Relaxed structures: amorphous SiO2/HfO2 with an oxide layer of 75% P and 25% B

Each slab has the added oxide between SiO2 below and HfO2 above. Learned potentials melted, quenched and relaxed it. DFT then relaxed only its middle, for up to 12 steps.

A slab (B2Hf24O114P6Si24), relaxed in r2SCAN:
170
Lattice="10.5 0 0 0 10.5 0 0 0 30" pbc="T T F"
O 3.967 4.629 5.142
O 3.258 1.998 5.377
O 1.226 3.705 5.433
O 4.621 7.228 5.474
Si 2.859 3.557 5.737
O 6.643 5.344 5.804
Si 5.016 5.669 5.888
O 6.356 9.007 6.139
O 9.648 1.973 6.205
O 9.304 4.615 6.185
O 8.404 7.239 6.242
O 3.869 9.921 6.193
Si 10.417 3.417 6.415
Si 4.815 8.59 6.409
O 8.76 9.915 6.366
Si 3.644 0.997 6.623
Si 8.084 5.656 6.569
Si 7.81 8.662 6.771
Si 8.967 0.831 7.154
O 5.014 1.647 7.212
O 2.965 3.715 7.348
O 4.716 5.544 7.466
O 7.546 1.38 7.712
O 2.458 1.23 7.766
O 0.539 3.223 7.934
O 4.599 8.04 7.938
O 2.336 6.853 8.122
O 8.011 5.58 8.198
Si 2.073 2.758 8.3
O 9.85 0.458 8.448
Si 6.07 1.26 8.359
Si 3.93 6.607 8.364
O 7.625 8.585 8.404
O 5.637 10.237 8.728
O 10.43 6.488 8.922
O 0.984 8.976 9.014
Si 1.223 7.399 9.172
Si 9.032 5.808 9.431
Si 6.555 9.145 9.532
Si 0.043 10.125 9.64
O 6.015 2.13 9.698
O 2.497 3.03 9.815
O 4.022 6.073 9.881
O 9.289 4.389 10.197
O 5.631 8.118 10.382
O 8.231 6.714 10.502
O 9.692 9.117 10.555
O 0.527 0.78 10.717
O 1.753 7.188 10.688
O 7.343 9.889 10.756
Si 3.08 3.486 11.248
Si 3.043 6.356 11.154
Si 5.952 2.501 11.265
O 4.68 3.496 11.379
O 7.328 3.233 11.661
Si 8.805 3.902 11.676
O 2.542 4.93 11.702
Si 8.61 9.454 11.685
Si 5.364 7.812 11.969
Si 8.008 6.665 12.115
Si 10.351 1.23 12.151
O 9.873 2.781 12.174
O 3.889 7.202 12.218
O 5.662 1.256 12.257
O 2.432 2.442 12.277
O 6.423 6.683 12.444
O 9.091 0.27 12.495
O 8.702 5.266 12.601
O 8.529 8.128 12.607
O 5.441 9.186 12.798
O 3.316 0.254 12.994
Si 4.962 0.151 13.216
O 0.936 0.941 13.36
P 2.412 1.451 13.475
O 5.254 0.378 14.765
O 2.816 2.019 14.758
O 7.398 8.556 15.192
B 4.826 0.92 15.941
O 4.894 5.776 16.228
O 5.344 2.03 16.45
O 7.109 4.244 16.466
B 4.765 7.06 16.532
O 3.528 7.659 16.492
P 7.088 8.622 16.611
O 3.881 0.158 16.673
O 8.631 2.211 16.659
O 0.226 8.054 16.782
Hf 5.038 3.924 16.947
O 5.83 7.825 17.058
P 8.24 3.61 17.207
O 7.022 10.015 17.273
O 3.045 3.759 17.4
O 8.27 7.839 17.501
O 9.371 4.508 17.664
Hf 2.045 7.595 17.687
P 9.684 8.427 17.825
O 1.592 5.665 17.963
O 2.075 9.673 18.099
O 9.553 9.916 18.063
P 3.404 10.464 18.119
Hf 8.168 0.938 18.218
P 2.092 4.29 18.45
O 7.776 3.075 18.662
O 0.953 3.351 18.748
O 5.411 3.923 18.801
O 3.264 1.279 18.917
O 4.34 9.546 18.899
O 10.225 7.77 19.126
O 9.768 1.622 19.444
O 3.1 7.252 19.47
O 6.783 1.161 19.707
Hf 9.616 3.733 19.692
O 2.843 4.479 19.828
O 7.742 5.269 20.147
O 6.685 8.667 20.193
Hf 6.492 3.564 20.383
Hf 3.328 9.02 20.642
O 0.144 5.121 20.654
Hf 3.249 1.625 20.945
Hf 6.74 6.821 20.922
O 1.81 10.367 20.913
O 5.295 5.287 21.048
Hf 3.457 5.971 21.018
Hf 10.316 6.936 20.982
Hf 10.459 0.782 21.084
Hf 6.731 10.358 21.146
O 8.447 2.981 21.345
O 8.744 10.336 21.326
O 4.555 10.49 21.286
O 1.41 2.368 21.48
O 4.904 2.673 21.453
O 1.646 7.663 21.486
O 4.688 7.702 21.506
O 8.521 7.541 21.571
O 3.217 1.287 23.11
O 6.714 1.289 23.108
O 10.213 1.287 23.105
O 3.217 6.537 23.108
O 6.71 6.538 23.11
O 10.215 6.536 23.106
O 3.218 3.814 23.301
O 6.712 3.815 23.303
O 10.216 3.812 23.301
O 3.217 9.064 23.302
O 6.713 9.066 23.3
O 10.215 9.064 23.301
Hf 1.467 2.698 23.589
Hf 4.965 2.697 23.593
Hf 8.464 2.698 23.59
Hf 1.465 7.949 23.587
Hf 4.965 7.947 23.591
Hf 8.464 7.949 23.59
Hf 3.217 0.033 24.693
Hf 6.716 0.034 24.692
Hf 10.216 0.036 24.69
Hf 3.217 5.284 24.692
Hf 6.714 5.283 24.694
Hf 10.216 5.284 24.689
O 1.461 1.329 25.062
O 4.969 1.328 25.068
O 8.467 1.328 25.065
O 1.468 4.136 25.116
O 4.963 4.133 25.123
O 8.464 4.134 25.116
O 1.462 6.578 25.059
O 4.965 6.577 25.066
O 8.467 6.575 25.06
O 1.468 9.388 25.114
O 4.966 9.385 25.119
O 8.464 9.386 25.116

A slab (B2Hf24O114P6Si24), relaxed in r2SCAN:
170
Lattice="10.5 0 0 0 10.5 0 0 0 30" pbc="T T F"
O 2.502 4.258 5.156
O 5.231 5.897 5.378
O 10.445 3.09 5.575
Si 3.899 4.96 5.806
O 7.493 2.953 6
O 7.966 6.501 6.035
O 4.702 3.563 6.133
Si 1.437 3.488 6.169
Si 9.06 3.06 6.515
Si 6.396 6.218 6.522
O 0.376 6.528 6.548
O 2.119 2.193 6.833
O 3.147 6.063 6.778
Si 6.14 3.351 6.883
Si 9.309 6.097 6.918
O 9.16 4.525 7.159
O 5.918 7.503 7.378
O 9.197 1.808 7.548
O 1.319 4.409 7.529
O 6.425 4.864 7.46
Si 1.668 5.991 7.469
O 5.834 2.175 7.952
O 5.696 10.062 8.117
O 3.481 0.656 8.198
Si 2.323 1.757 8.386
O 9.209 6.753 8.366
Si 6.169 8.598 8.538
Si 5.029 0.92 8.617
O 7.749 8.847 8.729
O 0.892 1.212 8.907
O 1.892 6.64 8.948
Si 9.854 1.72 9.031
O 0.231 8.836 9.024
O 2.863 3.034 9.264
Si 9.15 9.158 9.498
O 9.148 0.275 9.605
Si 1.476 8.06 9.709
O 5.513 7.81 9.842
O 4.242 5.338 9.902
Si 8.953 6.448 9.926
O 7.657 5.515 10.114
O 2.734 9.048 10.075
O 5.214 1.247 10.204
O 9.581 2.609 10.357
Si 3.257 4.125 10.419
O 10.163 5.505 10.412
O 8.968 7.938 10.628
Si 4.884 6.595 10.761
O 2.007 4.806 11.147
O 1.151 7.455 11.177
O 6.588 3.338 11.256
Si 5.326 2.324 11.428
Si 0.862 5.888 11.425
O 4.014 3.24 11.528
Si 7.09 4.865 11.493
Si 3.287 8.828 11.622
O 3.736 7.273 11.693
O 5.897 5.904 11.835
O 0.344 0.778 11.875
Si 9.805 2.029 11.898
O 4.644 9.601 12.053
O 8.243 4.874 12.624
O 2.17 9.427 12.623
O 10.38 3.286 12.725
O 5.395 1.481 12.809
O 8.541 1.561 12.787
O 7.183 10.143 12.777
O 0.271 5.822 12.912
Si 1.202 0.112 13.079
Si 5.592 10.387 13.052
Si 9.72 4.663 13.258
B 7.835 0.641 13.475
O 2.139 1.357 13.585
O 0.163 10.083 14.206
O 2.613 3.607 14.729
O 5.443 10.023 14.661
O 7.573 0.78 14.853
P 2.052 2.235 14.874
O 9.63 4.692 14.857
O 7.27 4.638 15.423
O 0.707 2.03 15.569
O 10.459 8.041 15.637
P 0.398 9.464 15.669
P 6.67 10.212 15.652
O 3.032 1.571 15.922
O 4.721 4.939 15.866
O 7.465 8.988 15.909
P 8.708 5.003 16.042
O 1.801 9.852 16.102
P 6.042 4.453 16.421
O 8.687 6.424 16.454
O 5.817 2.97 16.706
O 9.991 10.185 16.722
Hf 3.663 3.319 16.818
O 6.024 0.298 16.928
O 9.095 4.029 17.11
Hf 1.38 1.047 17.371
Hf 9.013 8.247 17.381
O 2.052 4.046 17.539
O 6.456 5.19 17.681
B 6.452 0.346 18.297
O 3.021 1.549 18.381
O 10.472 7.723 18.593
O 7.574 7.853 18.612
O 7.708 0.091 18.666
O 0.186 2.127 18.718
O 3.719 6.136 18.749
O 4.324 3.595 18.954
O 1.191 10.155 19.007
O 7.633 2.802 19.068
Hf 9.435 3.84 19.113
O 3.602 9.075 19.214
O 5.632 0.804 19.32
Hf 2.474 4.688 19.393
Hf 6.252 4.292 19.51
O 0.404 5.111 19.568
O 8.123 5.252 19.863
P 2.385 9.665 19.852
Hf 4.011 1.902 20.186
Hf 4.089 7.18 20.334
Hf 7.622 1.323 20.389
Hf 0.426 6.988 20.356
Hf 7.402 7.165 20.412
Hf 0.389 1.281 20.564
O 5.68 5.859 20.56
O 9.301 0.267 20.745
O 2.58 0.391 20.788
O 2.365 3.062 20.787
O 2.342 6.127 20.824
O 1.889 8.541 20.814
O 5.801 2.821 20.936
O 9.417 2.811 20.907
O 5.786 8.341 20.936
O 9.238 7.873 20.996
O 0.522 1.781 22.573
O 4.019 1.781 22.573
O 7.521 1.783 22.572
O 0.523 7.031 22.575
O 4.02 7.031 22.576
O 7.524 7.032 22.575
O 0.527 4.308 22.769
O 4.026 4.307 22.769
O 7.526 4.31 22.767
O 0.525 9.557 22.769
O 4.025 9.557 22.769
O 7.525 9.558 22.766
Hf 2.275 3.193 23.059
Hf 5.776 3.194 23.056
Hf 9.276 3.195 23.057
Hf 2.275 8.443 23.06
Hf 5.775 8.445 23.058
Hf 9.275 8.444 23.059
Hf 0.526 0.53 24.157
Hf 4.026 0.53 24.157
Hf 7.526 0.53 24.155
Hf 0.527 5.779 24.159
Hf 4.027 5.778 24.159
Hf 7.527 5.779 24.158
O 2.272 1.823 24.532
O 5.773 1.824 24.528
O 9.273 1.824 24.528
O 2.272 7.073 24.534
O 5.773 7.074 24.53
O 9.275 7.074 24.532
O 2.278 4.631 24.584
O 5.778 4.632 24.583
O 9.277 4.633 24.582
O 2.276 9.882 24.583
O 5.777 9.883 24.582
O 9.275 9.882 24.582

A slab (B2Hf24O114P6Si24), relaxed in r2SCAN:
170
Lattice="10.5 0 0 0 10.5 0 0 0 30" pbc="T T F"
O 4.016 4.548 5.292
O 1.372 5.433 5.412
O 9.2 5.596 5.364
O 5.059 8.904 5.373
O 6.581 5.103 5.498
O 3.246 7.139 5.472
O 7.426 7.683 5.537
O 7.062 10.428 5.61
O 5.934 2.507 5.656
O 8.515 2.015 5.759
O 2.529 9.743 5.75
O 0.161 3.307 5.932
Si 2.9 5.617 5.88
Si 7.759 6.128 5.947
Si 5.436 4.038 5.964
Si 3.629 8.592 6.044
Si 6.535 8.962 6.039
O 0.315 0.647 6.062
Si 0.003 4.905 6.085
Si 7.073 1.446 6.19
Si 9.963 1.967 6.462
Si 1.467 10.311 6.835
O 2.956 5.472 7.505
O 5.168 4.098 7.579
O 7.894 6.068 7.558
O 0.84 8.974 7.554
O 10.377 5.223 7.684
O 3.792 8.636 7.679
O 6.391 8.9 7.678
O 7.075 1.338 7.808
O 2.117 0.875 7.909
O 5.305 6.587 8.038
O 9.82 1.981 8.082
Si 4.356 5.309 8.303
O 4.625 1.343 8.388
Si 5.158 8.145 8.421
Si 9.157 5.873 8.537
O 9.117 9.952 8.532
Si 8.686 1.002 8.762
Si 10.314 8.842 8.813
Si 3.112 1.32 9.041
O 9.659 7.38 8.967
Si 5.83 1.972 9.37
O 7.08 3.115 9.396
O 2.602 2.802 9.502
O 8.821 5.002 9.827
O 3.885 5.124 9.838
O 5.215 8.369 9.981
O 0.729 9.177 10.112
O 2.912 0.288 10.288
O 6.095 0.709 10.383
O 8.757 1.194 10.352
O 4.956 2.882 10.425
Si 3.573 3.667 10.473
Si 7.639 4.155 10.518
O 6.548 5.267 11.04
Si 1.994 9.644 11.009
O 3.04 8.472 11.415
Si 4.652 8.344 11.49
O 8.217 3.315 11.77
Si 8.555 1.73 11.887
Si 5.829 0.573 11.995
O 3.082 3.625 11.999
O 5.028 6.895 12.141
O 5.401 9.533 12.283
P 6.225 5.922 12.447
O 1.335 10.225 12.356
O 7.292 0.989 12.594
O 4.603 1.446 12.646
O 9.959 1.552 12.674
Si 3.486 2.521 13.132
O 5.486 4.708 13.133
O 7.362 6.506 13.137
Si 0.811 0.915 13.286
O 2.064 1.881 13.584
O 1.868 7.385 14.137
O 4.103 3.317 14.416
B 4.989 4.356 14.365
O 0.427 0.284 14.762
O 8.364 10.191 15.037
O 10.236 8.474 15.059
P 1.092 7.648 15.311
P 9.77 9.941 15.347
O 5.343 5.005 15.506
O 9.607 2.374 16.033
O 0.517 6.447 16.064
O 1.786 8.461 16.465
O 8.897 4.688 17.016
O 10.067 10.133 16.964
P 9.565 3.304 17.142
O 5.269 10.216 17.054
Hf 4.638 5.136 17.297
O 0.602 3.978 17.422
O 2.987 4.101 17.502
O 4.044 6.941 17.613
Hf 10.264 5.972 17.814
B 1.852 3.558 17.941
O 9.707 7.914 18.136
Hf 2.612 8.058 18.206
P 10.071 9.385 18.31
O 9.146 2.724 18.532
P 5.031 10.128 18.479
O 5.881 4.935 18.811
O 3.473 9.95 18.834
O 1.524 6.347 18.922
O 0.97 9.539 18.942
O 1.763 2.706 18.987
O 5.666 8.881 19.222
O 9.047 10.014 19.251
O 5.494 0.825 19.374
O 9.391 5.195 19.616
O 2.638 8.117 20.349
Hf 9.098 3.207 20.456
Hf 5.859 5.122 20.71
Hf 2.324 10.029 20.752
O 10.432 1.742 20.881
Hf 1.868 2.836 20.908
O 7.211 6.872 20.948
O 7.722 1.71 21.035
O 5.29 3.256 21.036
O 2.939 4.463 20.985
Hf 2.109 6.321 20.972
O 3.228 1.38 21.055
O 4.544 6.62 21.059
Hf 5.733 8.278 21.07
Hf 9.127 0.154 21.154
Hf 5.583 1.399 21.228
Hf 9.083 6.174 21.281
O 0.327 6.993 21.473
O 0.235 4.168 21.597
O 7.731 4.412 21.561
O 0.458 9.764 21.638
O 4.208 9.595 21.668
O 7.366 9.559 21.666
O 2.191 0.375 23.278
O 5.694 0.374 23.276
O 9.19 0.375 23.281
O 2.192 5.623 23.267
O 5.694 5.624 23.266
O 9.192 5.623 23.265
O 2.192 3.094 23.465
O 5.689 3.095 23.466
O 9.19 3.096 23.467
O 2.192 8.349 23.47
O 5.691 8.348 23.47
O 9.192 8.348 23.471
Hf 0.442 4.209 23.747
Hf 3.941 4.208 23.75
Hf 7.44 4.21 23.748
Hf 0.442 9.463 23.763
Hf 3.942 9.461 23.76
Hf 7.441 9.462 23.761
Hf 2.191 1.626 24.86
Hf 5.691 1.623 24.859
Hf 9.19 1.627 24.861
Hf 2.191 6.87 24.852
Hf 5.691 6.871 24.852
Hf 9.191 6.87 24.852
O 0.442 0.329 25.237
O 3.945 0.327 25.234
O 7.439 0.328 25.237
O 0.441 5.575 25.222
O 3.942 5.574 25.223
O 7.444 5.576 25.223
O 0.441 2.771 25.277
O 3.939 2.769 25.28
O 7.439 2.771 25.278
O 0.441 8.015 25.281
O 3.94 8.015 25.282
O 7.439 8.016 25.281

A slab (B2Hf24O114P6Si24), relaxed in r2SCAN:
170
Lattice="10.5 0 0 0 10.5 0 0 0 30" pbc="T T F"
O 4.233 2.712 5.235
O 6.726 3.791 5.165
O 1.91 1.123 5.624
O 9.252 4.657 5.661
Si 5.255 3.833 5.85
O 4.84 5.424 5.828
O 0.233 6.815 5.978
O 0.331 9.541 6
Si 3.357 1.663 6.151
Si 7.985 3.82 6.193
O 4.16 0.255 6.379
O 8.288 2.269 6.511
O 8.543 8.26 6.453
Si 10.364 5.351 6.616
Si 10.164 8.204 6.613
Si 1.011 0.326 6.726
O 1.026 4.237 6.759
O 6.202 9.382 6.852
O 4.175 7.852 6.985
Si 4.406 6.244 7.194
Si 4.647 9.438 7.232
O 10.489 1.35 7.431
O 2.946 2.609 7.432
O 5.408 3.419 7.446
Si 7.622 9.087 7.506
O 7.623 4.59 7.583
O 3.037 5.492 7.585
Si 8.918 1.454 7.749
Si 2.288 4.052 7.76
O 8.337 10.475 7.843
O 1.908 10.267 7.95
O 9.9 5.67 8.148
O 10.433 8.205 8.227
Si 6.268 4.406 8.436
O 5.475 5.844 8.403
O 4.267 9.809 8.773
O 7.386 8.302 8.891
O 8.599 2.178 9.147
Si 10.288 6.881 9.154
O 1.943 3.686 9.303
Si 2.801 10.368 9.308
O 1.206 6.437 9.783
O 2.786 1.335 9.918
O 6.704 3.967 9.902
Si 7.712 2.788 10.343
O 9.169 7.082 10.309
Si 8.109 8.32 10.334
O 2.235 9.254 10.374
Si 2.687 2.927 10.615
O 8.995 9.642 10.745
O 6.697 1.707 11.018
O 4.377 2.785 11.025
Si 1.696 5.724 11.161
O 2.76 4.569 11.316
O 8.748 3.522 11.41
O 7.005 8.126 11.505
O 0.205 5.07 11.662
O 1.6 2.406 11.774
Si 2.029 8.628 11.849
P 5.4 2.079 11.931
O 2.076 7.021 12.041
O 4.789 0.655 12.206
Si 9.663 9.882 12.223
P 9.625 4.32 12.383
O 0.557 9.085 12.397
O 9.997 0.942 12.484
O 3.248 9.137 12.771
Si 0.652 1.975 12.953
O 5.867 2.776 13.129
O 8.798 5.409 13.083
Si 7.143 8.514 13.077
O 8.502 9.391 13.27
Si 4.424 10.047 13.349
O 10.231 3.332 13.391
O 5.803 9.227 13.637
B 7.754 5.85 13.879
O 7.343 7.115 13.892
O 1.464 1.492 14.245
O 4.631 5.163 14.159
O 3.781 0.216 14.679
O 7.181 4.916 14.7
P 5.671 4.915 15.128
Si 2.357 0.668 15.313
O 1.412 9.857 15.761
O 5.618 3.542 15.912
O 5.682 6.08 16.283
O 2.643 1.488 16.659
O 7.629 2.062 16.672
O 3.845 7.848 16.889
O 3.442 5.258 17.001
O 10.239 0.698 17.055
P 6.316 2.718 17.069
P 4.361 6.451 17.074
P 0.517 9.87 17.057
O 9.718 4.587 17.24
O 10.092 8.688 17.189
O 5.324 1.662 17.473
B 10.484 3.732 17.899
O 6.628 3.73 18.214
O 1.623 9.837 18.237
Hf 8.516 1.063 18.312
O 1.294 3.748 18.345
Hf 3.432 1.333 18.438
O 7.296 9.92 18.413
O 4.734 6.479 18.638
O 7.391 6.682 18.691
O 9.666 2.879 18.78
Hf 8.578 5.059 18.949
O 2.153 6.684 18.907
O 9.85 6.65 18.925
O 4.383 10.104 18.855
O 4.069 3.128 19.067
Hf 3.121 4.886 19.121
Hf 3.292 8.369 19.056
Hf 8.677 8.36 19.066
O 9.608 10.186 19.273
O 1.927 1.426 19.894
O 7.177 1.548 19.861
Hf 6.049 10.216 20.133
Hf 0.636 3.072 20.339
Hf 5.823 3.14 20.261
Hf 6.096 6.625 20.311
O 7.139 4.796 20.448
Hf 0.742 6.658 20.35
Hf 0.743 10.261 20.352
O 7.167 8.449 20.509
O 1.933 8.576 20.51
O 1.866 4.789 20.648
O 4.627 8.226 20.623
O 9.848 4.824 20.657
O 4.611 4.988 20.706
O 4.815 1.352 20.778
O 9.916 8.307 20.791
O 10.074 1.442 20.911
O 0.59 3.139 22.42
O 5.84 3.142 22.419
O 0.588 6.629 22.422
O 5.839 6.632 22.422
O 0.586 10.13 22.418
O 5.836 10.135 22.416
O 3.312 3.132 22.62
O 8.561 3.133 22.614
O 3.31 6.63 22.621
O 8.56 6.632 22.617
O 3.308 10.128 22.614
O 8.559 10.133 22.608
Hf 4.421 1.38 22.902
Hf 9.674 1.383 22.9
Hf 4.427 4.882 22.908
Hf 9.676 4.883 22.904
Hf 4.422 8.38 22.904
Hf 9.673 8.382 22.901
Hf 1.838 3.129 24.007
Hf 7.088 3.131 24.004
Hf 1.836 6.627 24.009
Hf 7.088 6.632 24.007
Hf 1.835 10.126 24.005
Hf 7.087 10.132 24
O 0.539 1.383 24.374
O 2.98 1.374 24.427
O 5.791 1.385 24.373
O 8.232 1.38 24.425
O 0.543 4.882 24.382
O 2.986 4.878 24.433
O 5.794 4.885 24.383
O 8.235 4.88 24.427
O 0.539 8.379 24.377
O 2.981 8.379 24.432
O 5.792 8.386 24.375
O 8.232 8.385 24.426

A slab (B2Hf24O114P6Si24), relaxed in r2SCAN:
170
Lattice="10.5 0 0 0 10.5 0 0 0 31" pbc="T T F"
O 2.177 1.953 5.462
O 4.917 3.121 5.724
O 10.025 1.533 5.88
O 7.594 2.522 5.977
O 1.139 9.95 5.982
O 7.888 10.375 6.109
Si 1.027 1.058 6.241
Si 3.613 2.255 6.235
O 4.228 0.771 6.409
Si 8.544 1.323 6.525
O 7.317 7.693 6.506
Si 6.32 3.353 6.561
O 6.665 4.953 6.569
O 0.892 7.412 6.721
O 9.104 5.886 6.842
O 3.289 8.769 6.86
Si 1.653 8.799 7.029
O 0.946 4.78 7.063
Si 7.544 6.204 7.149
Si 7.343 9.203 7.109
Si 0.102 6.146 7.371
Si 4.272 9.977 7.379
O 3.107 3.1 7.535
O 5.803 9.532 7.501
O 1.308 1.248 7.846
O 6.145 2.661 8.04
Si 2.081 4.221 8.071
O 8.712 1.345 8.17
O 3.034 5.487 8.426
O 8.376 9.32 8.389
O 1.35 9.315 8.571
O 7.179 6.339 8.728
O 3.615 0.023 8.764
Si 2.012 0.276 8.957
O 10.498 6.438 8.95
Si 8.544 0.18 9.293
Si 5.702 3.077 9.547
O 1.549 3.727 9.58
O 4.334 3.862 9.76
Si 3.852 5.396 9.793
O 6.827 4.15 9.99
O 5.077 6.38 9.956
Si 6.563 5.76 10.095
O 9.842 0.027 10.17
O 7.262 0.119 10.217
O 1.705 0.873 10.43
O 5.449 1.833 10.511
Si 0.093 6.697 10.568
O 2.86 5.539 11.03
Si 1.704 4.388 11.085
O 1.074 7.879 11.132
Si 0.305 0.706 11.246
O 9.125 6.845 11.231
Si 6.348 0.8 11.329
O 0.381 5.267 11.286
O 6.933 6.014 11.655
O 10.05 2.019 11.817
O 5.441 10.183 12.018
O 7.368 1.677 12.246
O 8.594 4.088 12.229
Si 8.432 5.707 12.193
Si 1.443 8.823 12.425
O 0.523 10.157 12.427
O 1.987 3.604 12.471
O 2.954 9.379 12.529
Si 8.701 2.525 12.557
O 4.707 7.573 12.68
Si 4.537 9.141 12.871
O 4.31 4.22 13.732
Si 2.696 4.341 13.786
O 8.784 6.048 13.756
O 0.971 8.066 13.785
O 2.625 5.954 13.955
O 8.876 2.187 14.174
Hf 4.597 6.247 14.162
O 6.75 7.382 14.165
O 5.001 9.601 14.403
O 9.099 8.408 14.473
P 8.134 7.159 14.644
O 1.851 3.727 15.068
P 0.154 8.428 15.06
O 0.358 9.928 15.348
P 7.959 2.193 15.427
O 7.421 3.683 15.387
O 6.794 1.234 15.453
O 4.174 7.665 15.682
O 5.605 5.361 15.775
P 4.952 8.956 15.84
O 8.243 6.746 16.103
O 0.354 7.51 16.172
P 6.364 4.278 16.448
O 6.319 8.778 16.529
O 8.836 1.96 16.634
O 1.022 2.078 16.636
P 1.521 3.512 16.578
O 4.287 10.076 16.678
O 5.551 3.087 16.92
Hf 10.222 0.453 16.958
O 0.534 4.54 17.15
Hf 5.574 1.058 17.276
O 2.858 3.684 17.348
O 8.897 9.507 17.482
O 7.219 4.835 17.565
Hf 7.905 7.887 17.71
O 6.877 0.56 18.58
O 0.548 0.255 18.656
O 4.202 1.569 18.681
O 9.187 6.852 19.027
O 6.471 7.09 19.124
Hf 0.073 4.878 19.22
Hf 3.47 3.559 19.252
O 0.918 3.133 19.409
O 5.315 4.203 19.591
O 8.833 4.153 19.59
Hf 7.088 5.066 19.555
O 2.614 5.376 19.792
O 2.543 7.75 20.105
Hf 0.789 1.295 20.254
B 3.11 6.531 20.353
Hf 7.532 0.462 20.477
Hf 4.175 0.615 20.48
B 1.809 8.844 20.489
O 2.365 10.109 20.463
O 9.277 1.497 20.638
O 5.337 9.524 20.596
O 2.728 2.21 20.689
O 5.939 1.708 20.809
O 0.489 8.761 20.832
O 7.881 8.933 20.863
Hf 9.477 7.515 20.956
Hf 6.022 7.745 21
O 0.178 5.866 21.114
O 4.272 6.487 21.149
O 7.561 6.212 21.286
O 7.627 3.617 22.168
O 4.16 3.671 22.226
O 0.626 3.544 22.264
O 0.713 1.096 22.399
O 4.101 1.102 22.474
O 7.643 1.069 22.491
Hf 5.887 2.628 22.672
Hf 9.359 2.589 22.653
Hf 2.407 2.674 22.751
O 2.368 7.046 23.041
O 5.87 7.046 23.035
O 9.382 7.042 23.039
Hf 0.64 5.509 23.239
Hf 4.14 5.512 23.237
Hf 7.645 5.51 23.237
O 2.389 4.523 23.736
O 5.89 4.526 23.734
O 9.389 4.519 23.744
O 2.373 9.617 23.717
O 5.878 9.618 23.705
O 9.373 9.613 23.72
Hf 0.619 0.215 24.264
Hf 4.12 0.218 24.254
Hf 7.621 0.217 24.266
O 9.38 1.549 24.437
O 2.379 1.553 24.419
O 5.877 1.553 24.422
Hf 2.376 7.949 24.846
Hf 9.379 7.945 24.847
Hf 5.877 7.954 24.841
O 0.63 6.694 24.984
O 4.129 6.698 24.978
O 7.63 6.7 24.975
O 0.625 9.135 25.566
O 4.132 9.14 25.557
O 7.619 9.138 25.566
